Relaxed surfaces of TaC2Ti2Ga2 (P-3m1)

Miller indices refer to the conventional cell with roughly a = 3.1 Å, c = 11.7 Å. A slab's termination, or an adsorbate's site, needn't be the most stable one. Unless it was free, the lattice is the bulk crystal's, which may come from another functional.

A (01-12) slab (10 C, 10 Ga, 5 Ta and 10 Ti atoms), relaxed in r2SCAN:
35
Lattice="3.1042 0 0 0 12.7875 0 0 0 25.881" pbc="T T F"
Ti 1.552 8.78 7.625
C 0 10.127 7.714
Ga 0 6.513 7.838
C 0 0.425 8.248
Ta 1.552 11.628 8.164
Ti 1.552 1.736 8.67
Ga 0 4.167 8.686
Ti 0 9.811 9.916
Ga 1.552 7.539 10.098
C 1.552 11.206 10.243
Ta 0 12.774 10.525
C 1.552 1.574 10.747
Ga 1.552 5.214 10.933
Ti 0 2.929 11.114
Ti 1.552 10.971 12.329
Ga 0 8.602 12.357
C 0 12.33 12.692
Ta 1.552 1.13 12.941
C 0 2.719 13.189
Ga 0 6.447 13.524
Ti 1.552 4.077 13.552
Ti 0 12.12 14.767
Ga 1.552 9.834 14.948
C 1.552 0.687 15.135
Ta 0 2.274 15.356
C 1.552 3.842 15.638
Ga 1.552 7.509 15.783
Ti 0 5.238 15.965
Ti 1.552 0.525 17.211
Ga 0 10.881 17.195
C 0 1.836 17.633
Ta 1.552 3.42 17.717
Ga 0 8.536 18.043
C 0 4.921 18.167
Ti 1.552 6.268 18.256
